Relaxed structures: Pna21 ZnCl2(010) on I-42d CuGaS2(110)

3 cells of ZnCl2(010) on 3 of CuGaS2(110), with [100] along [1-11]; the film is strained by +1.6% and +0.2% in the plane and −0.6% along its normal. The learned potential PET-MAD placed the film on the substrate, for up to three pairs of terminations. DFT then relaxed up to 6 Å on each side of the interface, with the rest of the substrate held and the rest of the film rigid, and the same atoms of each slab alone.

The interface (60 Cl, 36 Cu, 36 Ga, 72 S and 30 Zn atoms), relaxed in r2SCAN+rVV10:
234
Lattice="6.4373 0 0 0.2435 18.2918 0 0 0 53.76" pbc="T T F"
S 3.248 2.337 6.535
S 1.183 8.434 6.535
S 5.556 14.531 6.535
S 5.389 5.406 6.859
S 3.324 11.504 6.859
S 1.26 17.601 6.859
Ga 2.929 0.373 7.38
Cu 5.068 3.237 7.388
Ga 0.864 6.47 7.38
Cu 3.003 9.334 7.388
Ga 5.237 12.568 7.38
Cu 0.939 15.431 7.388
Cu 2.353 2.87 8.556
Cu 0.289 8.968 8.556
Cu 4.661 15.065 8.556
S 2.195 5.25 8.734
Ga 4.312 6.092 8.732
S 6.568 11.347 8.734
Ga 2.247 12.189 8.732
S 4.503 17.445 8.734
Ga 6.62 18.287 8.732
S 0.088 2.283 8.767
S 4.461 8.38 8.767
S 2.397 14.477 8.767
S 3.263 2.287 10.601
Ga 5.424 3.061 10.611
S 5.42 5.346 10.618
Cu 1.143 6.093 10.596
S 1.199 8.384 10.601
Ga 3.359 9.158 10.611
S 3.355 11.443 10.618
Cu 5.516 12.19 10.596
S 5.572 14.482 10.601
Ga 1.295 15.255 10.611
S 1.29 17.541 10.618
Cu 3.451 18.287 10.596
Cu 0 0 12.487
S 6.467 2.285 12.488
Ga 2.186 3.049 12.487
S 2.218 5.337 12.485
Cu 4.373 6.097 12.487
S 4.402 8.382 12.488
Ga 0.122 9.146 12.487
S 0.153 11.434 12.485
Cu 2.308 12.194 12.487
S 2.337 14.48 12.488
Ga 4.495 15.243 12.487
S 4.526 17.531 12.485
Ga 3.219 0 14.362
S 3.25 2.288 14.364
Cu 5.405 3.049 14.362
S 5.434 5.334 14.361
Ga 1.154 6.097 14.362
S 1.185 8.385 14.364
Cu 3.34 9.146 14.362
S 3.37 11.431 14.361
Ga 5.527 12.194 14.362
S 5.558 14.482 14.364
Cu 1.276 15.243 14.362
S 1.305 17.528 14.361
Ga 0 0 16.238
S 0.031 2.288 16.236
Cu 2.186 3.049 16.238
S 2.216 5.334 16.24
Ga 4.373 6.097 16.238
S 4.404 8.385 16.236
Cu 0.122 9.146 16.238
S 6.588 11.431 16.24
Ga 2.308 12.194 16.238
S 2.34 14.482 16.236
Cu 4.495 15.243 16.238
S 4.524 17.528 16.24
Cu 3.219 0 18.114
S 3.248 2.285 18.112
Ga 5.405 3.049 18.114
S 5.436 5.337 18.116
Cu 1.154 6.097 18.114
S 1.183 8.382 18.112
Ga 3.34 9.146 18.114
S 3.372 11.434 18.116
Cu 5.527 12.194 18.114
S 5.556 14.48 18.112
Ga 1.276 15.243 18.114
S 1.307 17.531 18.116
Cu 0 0 19.99
S 6.467 2.285 19.991
Ga 2.186 3.049 19.99
S 2.218 5.337 19.988
Cu 4.373 6.097 19.99
S 4.402 8.382 19.991
Ga 0.122 9.146 19.99
S 0.153 11.434 19.988
Cu 2.308 12.194 19.99
S 2.337 14.48 19.991
Ga 4.495 15.243 19.99
S 4.526 17.531 19.988
Ga 3.219 0 21.866
S 3.25 2.288 21.867
Cu 5.405 3.049 21.866
S 5.434 5.334 21.864
Ga 1.154 6.097 21.866
S 1.185 8.385 21.867
Cu 3.34 9.146 21.866
S 3.37 11.431 21.864
Ga 5.527 12.194 21.866
S 5.558 14.482 21.867
Cu 1.276 15.243 21.866
S 1.305 17.528 21.864
Ga 6.432 0.01 23.723
S 0.034 2.29 23.748
S 2.261 5.327 23.733
Ga 4.41 6.103 23.745
Cu 6.554 9.131 23.738
S 6.561 11.415 23.739
Ga 2.28 12.185 23.733
Cu 4.423 15.248 23.688
S 4.52 17.527 23.738
Cu 2.195 3.04 23.751
S 4.396 8.396 23.769
S 2.278 14.473 23.752
S 3.272 2.261 25.619
S 5.588 5.302 25.553
S 1.204 8.359 25.592
Cu 5.447 12.189 25.56
S 5.448 14.471 25.575
Ga 1.17 15.238 25.616
S 1.304 17.528 25.593
Cu 3.469 18.271 25.628
Ga 5.447 3.011 25.671
Cu 1.299 6.082 25.671
Ga 3.363 9.126 25.692
S 3.287 11.431 25.657
Cu 4.345 6.266 27.087
Cu 6.253 0.153 27.202
Cu 1.954 12.373 27.198
Ga 4.25 15.288 27.322
Ga 2.145 3.04 27.43
Ga 6.499 9.178 27.366
S 2.41 5.28 27.495
S 6.373 11.427 27.499
S 2.123 14.577 27.549
S 4.488 17.519 27.534
S 6.44 2.34 27.607
S 4.4 8.41 27.613
Cl 1.359 8.477 29.151
Zn 4.968 12.094 29.155
Cl 5.119 14.407 29.247
Cl 3.15 2.255 29.374
Zn 1.752 6.193 29.436
Zn 3.438 18.218 29.405
Cl 2.693 11.631 29.645
Cl 1.235 17.507 29.584
Cl 6.063 5.324 29.672
Cl 5.629 11.393 31.195
Cl 3.063 5.885 31.338
Zn 1.314 12.179 31.404
Cl 4.412 17.572 31.391
Cl 0.934 14.423 31.532
Zn 6.599 18.183 31.488
Cl 0.035 2.161 31.562
Zn 5.342 6.093 31.669
Cl 6.117 8.245 31.937
Cl 0.249 5.19 33.312
Cl 1.635 11.243 33.449
Cl 1.103 17.471 33.443
Zn 0.909 3.008 33.48
Zn 1.112 8.999 33.529
Cl 3.139 2.517 33.57
Cl 3.489 14.494 33.632
Zn 1.311 15.205 33.622
Cl 3.234 8.211 33.752
Cl 6.433 2.323 35.465
Zn 4.299 3.082 35.481
Cl 4.259 5.359 35.468
Cl 6.515 8.421 35.465
Zn 4.38 9.179 35.481
Cl 4.34 11.457 35.468
Cl 6.596 14.518 35.465
Zn 4.461 15.276 35.481
Cl 4.421 17.554 35.468
Zn 3.169 0.037 37.35
Cl 3.282 2.313 37.362
Cl 1.11 5.374 37.366
Zn 3.25 6.135 37.35
Cl 3.363 8.41 37.362
Cl 1.192 11.471 37.366
Zn 3.332 12.232 37.35
Cl 3.444 14.507 37.362
Cl 1.273 17.568 37.366
Zn 6.389 0.033 39.222
Cl 0.066 2.309 39.214
Cl 4.327 5.376 39.207
Zn 6.47 6.13 39.222
Cl 0.147 8.406 39.214
Cl 4.408 11.473 39.207
Zn 6.551 12.227 39.222
Cl 0.229 14.503 39.214
Cl 4.49 17.57 39.207
Cl 3.217 2.323 41.113
Zn 1.081 3.076 41.097
Cl 1.037 5.354 41.106
Cl 3.298 8.42 41.113
Zn 1.162 9.173 41.097
Cl 1.118 11.452 41.106
Cl 3.379 14.518 41.113
Zn 1.244 15.27 41.097
Cl 1.199 17.549 41.106
Cl 6.434 2.322 42.953
Zn 4.292 3.085 42.967
Cl 4.231 5.359 42.983
Cl 6.516 8.42 42.953
Zn 4.373 9.183 42.967
Cl 4.312 11.456 42.983
Cl 6.597 14.517 42.953
Zn 4.454 15.28 42.967
Cl 4.393 17.553 42.983
Zn 3.123 0.044 44.869
Cl 3.315 2.324 44.868
Cl 1.104 5.336 44.949
Zn 3.204 6.141 44.869
Cl 3.396 8.421 44.868
Cl 1.185 11.433 44.949
Zn 3.286 12.238 44.869
Cl 3.477 14.518 44.868
Cl 1.266 17.53 44.949
Zn 6.231 0.501 46.372
Zn 6.312 6.598 46.372
Zn 6.394 12.695 46.372
Cl 4.404 5.468 46.69
Cl 4.485 11.565 46.69
Cl 4.566 17.662 46.69
Cl 0.468 2.309 47.21
Cl 0.55 8.406 47.21
Cl 0.631 14.503 47.21

The strained slab of Pna21 ZnCl2(010) alone (60 Cl and 30 Zn atoms), relaxed in r2SCAN+rVV10:
90
Lattice="6.4373 0 0 0.2435 18.2918 0 0 0 32" pbc="T T F"
Cl 3.672 2.264 7.109
Cl 3.733 8.39 7.13
Cl 3.829 14.468 7.116
Cl 1.181 5.433 7.619
Cl 1.251 11.534 7.626
Cl 1.334 17.625 7.625
Zn 2.991 0.455 7.94
Zn 3.075 6.566 7.943
Zn 3.152 12.658 7.946
Zn 6.329 0.036 9.437
Cl 0.09 2.307 9.427
Cl 4.319 5.315 9.356
Zn 6.419 6.131 9.432
Cl 0.171 8.402 9.429
Cl 4.39 11.423 9.377
Zn 6.492 12.234 9.44
Cl 0.252 14.505 9.43
Cl 4.472 17.513 9.373
Cl 3.208 2.317 11.339
Zn 1.063 3.076 11.324
Cl 1.005 5.35 11.319
Cl 3.288 8.413 11.34
Zn 1.144 9.175 11.325
Cl 1.084 11.449 11.323
Cl 3.369 14.511 11.34
Zn 1.226 15.274 11.325
Cl 1.165 17.548 11.321
Cl 6.425 2.315 13.18
Zn 4.29 3.074 13.196
Cl 4.25 5.351 13.183
Cl 6.506 8.413 13.18
Zn 4.371 9.171 13.196
Cl 4.331 11.449 13.183
Cl 6.587 14.51 13.18
Zn 4.452 15.268 13.196
Cl 4.412 17.546 13.183
Zn 3.16 0.029 15.066
Cl 3.273 2.305 15.077
Cl 1.101 5.366 15.081
Zn 3.241 6.126 15.066
Cl 3.354 8.402 15.077
Cl 1.183 11.463 15.081
Zn 3.323 12.224 15.066
Cl 3.435 14.499 15.077
Cl 1.264 17.56 15.081
Zn 6.38 0.024 16.937
Cl 0.057 2.301 16.929
Cl 4.318 5.367 16.923
Zn 6.461 6.122 16.937
Cl 0.138 8.398 16.929
Cl 4.399 11.465 16.923
Zn 6.542 12.219 16.937
Cl 0.22 14.495 16.929
Cl 4.481 17.562 16.923
Cl 3.208 2.315 18.829
Zn 1.072 3.068 18.812
Cl 1.028 5.346 18.822
Cl 3.289 8.412 18.829
Zn 1.153 9.165 18.812
Cl 1.109 11.444 18.822
Cl 3.37 14.509 18.829
Zn 1.235 15.262 18.812
Cl 1.19 17.541 18.822
Cl 6.425 2.314 20.669
Zn 4.283 3.077 20.683
Cl 4.222 5.351 20.698
Cl 6.507 8.412 20.669
Zn 4.364 9.174 20.683
Cl 4.303 11.448 20.698
Cl 6.588 14.509 20.669
Zn 4.445 15.272 20.683
Cl 4.384 17.545 20.698
Zn 3.114 0.036 22.584
Cl 3.306 2.316 22.584
Zn 3.195 6.133 22.584
Cl 3.387 8.413 22.584
Zn 3.277 12.23 22.584
Cl 3.468 14.51 22.584
Cl 1.095 5.328 22.664
Cl 1.176 11.425 22.664
Cl 1.258 17.522 22.664
Zn 6.222 0.493 24.087
Zn 6.303 6.59 24.087
Zn 6.385 12.687 24.087
Cl 4.395 5.46 24.406
Cl 4.476 11.557 24.406
Cl 4.557 17.654 24.406
Cl 0.459 2.301 24.925
Cl 0.541 8.398 24.925
Cl 0.622 14.495 24.925

The interface (60 Cl, 36 Cu, 36 Ga, 72 S and 30 Zn atoms), relaxed in r2SCAN+rVV10:
234
Lattice="6.4373 0 0 0.2435 18.2918 0 0 0 53.76" pbc="T T F"
S 3.248 2.337 6.588
S 1.183 8.434 6.588
S 5.556 14.531 6.588
S 5.389 5.406 6.913
S 3.324 11.504 6.913
S 1.26 17.601 6.913
Ga 2.929 0.373 7.433
Cu 5.068 3.237 7.442
Ga 0.864 6.47 7.433
Cu 3.003 9.334 7.442
Ga 5.237 12.568 7.433
Cu 0.939 15.431 7.442
Cu 2.353 2.87 8.61
Cu 0.289 8.968 8.61
Cu 4.661 15.065 8.61
S 0.088 2.283 8.82
S 2.195 5.25 8.788
Ga 4.312 6.092 8.785
S 4.461 8.38 8.82
S 6.568 11.347 8.788
Ga 2.247 12.189 8.785
S 2.397 14.477 8.82
S 4.503 17.445 8.788
Ga 6.62 18.287 8.785
Cu 1.143 6.093 10.65
Cu 5.516 12.19 10.65
Cu 3.451 18.287 10.65
S 3.263 2.287 10.654
Ga 5.424 3.061 10.664
S 5.42 5.346 10.672
S 1.199 8.384 10.654
Ga 3.359 9.158 10.664
S 3.355 11.443 10.672
S 5.572 14.482 10.654
Ga 1.295 15.255 10.664
S 1.29 17.541 10.672
Cu 0 0 12.54
S 6.467 2.285 12.542
Ga 2.186 3.049 12.54
S 2.218 5.337 12.539
Cu 4.373 6.097 12.54
S 4.402 8.382 12.542
Ga 0.122 9.146 12.54
S 0.153 11.434 12.539
Cu 2.308 12.194 12.54
S 2.337 14.48 12.542
Ga 4.495 15.243 12.54
S 4.526 17.531 12.539
Ga 3.219 0 14.416
S 3.25 2.288 14.418
Cu 5.405 3.049 14.416
S 5.434 5.334 14.414
Ga 1.154 6.097 14.416
S 1.185 8.385 14.418
Cu 3.34 9.146 14.416
S 3.37 11.431 14.414
Ga 5.527 12.194 14.416
S 5.558 14.482 14.418
Cu 1.276 15.243 14.416
S 1.305 17.528 14.414
Ga 0 0 16.292
S 0.031 2.288 16.29
Cu 2.186 3.049 16.292
S 2.216 5.334 16.294
Ga 4.373 6.097 16.292
S 4.404 8.385 16.29
Cu 0.122 9.146 16.292
S 6.588 11.431 16.294
Ga 2.308 12.194 16.292
S 2.34 14.482 16.29
Cu 4.495 15.243 16.292
S 4.524 17.528 16.294
Cu 3.219 0 18.168
S 3.248 2.285 18.166
Ga 5.405 3.049 18.168
S 5.436 5.337 18.169
Cu 1.154 6.097 18.168
S 1.183 8.382 18.166
Ga 3.34 9.146 18.168
S 3.372 11.434 18.169
Cu 5.527 12.194 18.168
S 5.556 14.48 18.166
Ga 1.276 15.243 18.168
S 1.307 17.531 18.169
Cu 0 0 20.043
S 6.467 2.285 20.045
Ga 2.186 3.049 20.043
S 2.218 5.337 20.042
Cu 4.373 6.097 20.043
S 4.402 8.382 20.045
Ga 0.122 9.146 20.043
S 0.153 11.434 20.042
Cu 2.308 12.194 20.043
S 2.337 14.48 20.045
Ga 4.495 15.243 20.043
S 4.526 17.531 20.042
Ga 3.219 0 21.919
S 3.25 2.288 21.921
Cu 5.405 3.049 21.919
S 5.434 5.334 21.918
Ga 1.154 6.097 21.919
S 1.185 8.385 21.921
Cu 3.34 9.146 21.919
S 3.37 11.431 21.918
Ga 5.527 12.194 21.919
S 5.558 14.482 21.921
Cu 1.276 15.243 21.919
S 1.305 17.528 21.918
S 4.411 8.382 23.745
Cu 6.535 9.188 23.742
Ga 0.008 -0.001 23.8
S 0.047 2.283 23.802
Cu 2.212 3.03 23.828
S 2.245 5.325 23.805
Ga 4.402 6.082 23.797
S 6.554 11.455 23.826
Ga 2.284 12.224 23.79
S 2.31 14.501 23.809
Cu 4.482 15.232 23.806
S 4.53 17.526 23.79
S 1.186 8.327 25.548
Ga 3.285 9.195 25.547
S 5.562 5.288 25.619
S 3.298 2.288 25.706
Ga 5.487 2.984 25.745
S 3.268 11.461 25.722
Cu 5.457 12.165 25.726
S 5.516 14.456 25.699
Ga 1.239 15.261 25.71
S 1.317 17.55 25.672
Cu 3.479 18.284 25.68
Cu 1.332 6.043 25.798
Cu 4.007 6.098 26.956
S 4.417 8.313 27.333
Ga 6.55 9.18 27.325
Ga 4.31 15.325 27.433
Cu 0.023 0.102 27.497
Ga 2.189 3.135 27.511
Cu 2.074 12.305 27.461
S 4.59 17.548 27.534
S 2.203 14.576 27.619
S 0.067 2.355 27.672
S 6.4 11.377 27.668
S 2.14 5.359 27.819
Cl 1.092 8.234 29.128
Zn 3.265 7.214 29.164
Zn 3.321 18.222 29.256
Cl 3.302 2.278 29.402
Cl 5.397 14.486 29.381
Zn 5.01 11.414 29.484
Cl 1.228 17.656 29.58
Cl 2.881 11.978 29.664
Cl 4.132 9.147 30.513
Cl 4.367 5.91 30.803
Cl 4.563 17.694 31.275
Cl 5.938 11.726 31.571
Zn 5.62 13.951 31.651
Zn 5.173 1.274 31.949
Cl 0.701 2.275 31.862
Zn 5.213 7.732 31.907
Cl 1.257 14.833 31.969
Cl 0.931 8.373 32.171
Cl 4.004 2.432 33.478
Cl 4.39 14.566 33.462
Zn 1.903 1.591 33.715
Cl 1.965 5.284 33.728
Zn 2.233 13.79 33.725
Cl 2.205 11.52 33.828
Cl 2.104 17.627 33.754
Zn 2.153 7.549 33.867
Cl 4.304 8.167 33.948
Cl 1.066 2.331 35.675
Zn 1.022 4.61 35.665
Cl 5.324 5.363 35.682
Cl 1.147 8.429 35.675
Zn 1.103 10.707 35.665
Cl 5.405 11.46 35.682
Cl 1.228 14.526 35.675
Zn 1.184 16.805 35.665
Cl 5.486 17.558 35.682
Cl 4.282 2.326 37.521
Zn 4.241 4.604 37.534
Cl 2.107 5.363 37.518
Cl 4.363 8.424 37.521
Zn 4.322 10.701 37.534
Cl 2.188 11.46 37.518
Cl 4.444 14.521 37.521
Zn 4.404 16.799 37.534
Cl 2.269 17.557 37.518
Zn 5.29 1.552 39.403
Cl 0.993 2.312 39.419
Cl 5.259 5.373 39.415
Zn 5.371 7.649 39.403
Cl 1.074 8.409 39.419
Cl 5.34 11.47 39.415
Zn 5.452 13.746 39.403
Cl 1.155 14.507 39.419
Cl 5.421 17.568 39.415
Zn 2.07 1.556 41.275
Cl 4.213 2.31 41.26
Cl 2.037 5.377 41.267
Zn 2.152 7.653 41.275
Cl 4.294 8.408 41.26
Cl 2.118 11.474 41.267
Zn 2.233 13.751 41.275
Cl 4.375 14.505 41.26
Cl 2.199 17.572 41.267
Cl 1.068 2.343 43.163
Zn 1.051 4.622 43.169
Cl 5.355 5.396 43.226
Cl 1.149 8.441 43.163
Zn 1.132 10.72 43.169
Cl 5.436 11.494 43.226
Cl 1.23 14.538 43.163
Zn 1.213 16.817 43.169
Cl 5.517 17.591 43.226
Cl 2.129 5.41 45.001
Cl 2.21 11.508 45.001
Cl 2.291 17.605 45.001
Cl 4.272 2.363 45.088
Zn 4.266 4.633 45.089
Cl 4.353 8.46 45.088
Zn 4.347 10.73 45.089
Cl 4.434 14.557 45.088
Zn 4.428 16.827 45.089
Zn 5.877 1.472 46.405
Zn 5.958 7.569 46.405
Zn 6.039 13.667 46.405
Cl 5.266 5.496 46.94
Cl 5.347 11.594 46.94
Cl 5.429 17.691 46.94
Cl 1.141 2.461 47.142
Cl 1.222 8.558 47.142
Cl 1.303 14.655 47.142

The strained slab of Pna21 ZnCl2(010) alone (60 Cl and 30 Zn atoms), relaxed in r2SCAN+rVV10:
90
Lattice="6.4373 0 0 0.2435 18.2918 0 0 0 30.72" pbc="T T F"
Cl 1.965 5.589 6.723
Cl 2.047 11.686 6.723
Cl 2.128 17.784 6.723
Cl 4.241 2.478 6.92
Cl 4.322 8.575 6.92
Cl 4.404 14.673 6.92
Zn 3.649 4.57 7.464
Zn 3.731 10.667 7.463
Zn 3.812 16.765 7.463
Zn 5.24 1.6 8.757
Cl 0.932 2.389 8.844
Cl 5.277 5.426 8.756
Zn 5.321 7.697 8.757
Cl 1.013 8.486 8.844
Cl 5.359 11.523 8.755
Zn 5.403 13.794 8.756
Cl 1.095 14.583 8.844
Cl 5.44 17.621 8.756
Cl 4.153 2.354 10.622
Cl 4.234 8.451 10.622
Cl 4.316 14.548 10.621
Zn 2.015 1.584 10.661
Cl 2.023 5.405 10.671
Zn 2.097 7.681 10.661
Cl 2.104 11.502 10.671
Zn 2.178 13.778 10.661
Cl 2.185 17.599 10.671
Cl 1.046 2.356 12.566
Zn 1.002 4.635 12.557
Cl 5.304 5.387 12.573
Cl 1.127 8.453 12.566
Zn 1.083 10.732 12.557
Cl 5.385 11.485 12.573
Cl 1.208 14.55 12.566
Zn 1.164 16.829 12.557
Cl 5.466 17.582 12.573
Cl 4.262 2.351 14.412
Zn 4.221 4.628 14.425
Cl 2.087 5.387 14.409
Cl 4.343 8.448 14.412
Zn 4.303 10.726 14.425
Cl 2.168 11.484 14.409
Cl 4.424 14.545 14.412
Zn 4.384 16.823 14.425
Cl 2.249 17.581 14.409
Zn 5.27 1.576 16.295
Cl 0.973 2.337 16.311
Cl 5.239 5.398 16.306
Zn 5.351 7.673 16.295
Cl 1.054 8.434 16.311
Cl 5.32 11.495 16.306
Zn 5.432 13.77 16.295
Cl 1.135 14.531 16.311
Cl 5.401 17.592 16.306
Zn 2.05 1.581 18.167
Cl 4.193 2.335 18.152
Cl 2.017 5.402 18.159
Zn 2.132 7.678 18.167
Cl 4.274 8.432 18.152
Cl 2.098 11.499 18.159
Zn 2.213 13.775 18.167
Cl 4.356 14.529 18.152
Cl 2.179 17.596 18.159
Cl 1.048 2.368 20.055
Zn 1.031 4.647 20.061
Cl 5.335 5.421 20.118
Cl 1.129 8.465 20.055
Zn 1.112 10.744 20.061
Cl 5.416 11.518 20.118
Cl 1.21 14.562 20.055
Zn 1.193 16.841 20.061
Cl 5.497 17.615 20.118
Cl 2.109 5.435 21.893
Cl 2.19 11.532 21.893
Cl 2.271 17.629 21.893
Cl 4.252 2.387 21.98
Zn 4.245 4.657 21.98
Cl 4.333 8.484 21.98
Zn 4.327 10.755 21.98
Cl 4.414 14.581 21.98
Zn 4.408 16.852 21.98
Zn 5.857 1.496 23.296
Zn 5.938 7.594 23.296
Zn 6.019 13.691 23.296
Cl 5.246 5.521 23.831
Cl 5.327 11.618 23.831
Cl 5.408 17.715 23.831
Cl 1.121 2.485 24.033
Cl 1.202 8.582 24.033
Cl 1.283 14.68 24.033
